Relaxed crystal structures

K7Nb4Se12 (P-62m), relaxed in r2SCAN+rVV10:
{"group": "P-62m", "cell": {"a": 7.048, "c": 15.404}, "sites": [["Nb", "4h", "1/3", "2/3", 0.2358], ["K", "2e", 0, 0, 0.2825], ["K", "3f", 0.6882, 0, 0], ["K", "2d", "1/3", "2/3", 0.5], ["Se", "6i", 0.3673, 0, 0.1449], ["Se", "6i", 0.5619, 0, 0.3385]]}

MgNbSe3 (P-1), relaxed in r2SCAN+rVV10:
{"group": "P-1", "cell": {"a": 6.55, "b": 7.127, "c": 9.743, "alpha": 80.83, "beta": 89.88, "gamma": 89.72}, "sites": [["Mg", "2i", 0.2208, 0.0599, 0.3985], ["Mg", "2i", 0.2412, 0.4245, 0.0957], ["Nb", "2i", 0.2764, 0.4137, 0.6012], ["Nb", "2i", 0.2775, 0.0957, 0.9058], ["Se", "2i", 0.0672, 0.7306, 0.4976], ["Se", "2i", 0.0804, 0.0745, 0.1472], ["Se", "2i", 0.0987, 0.4216, 0.833], ["Se", "2i", 0.4023, 0.0683, 0.6613], ["Se", "2i", 0.4148, 0.41, 0.3419], ["Se", "2i", 0.4221, 0.7511, 0.9957]]}
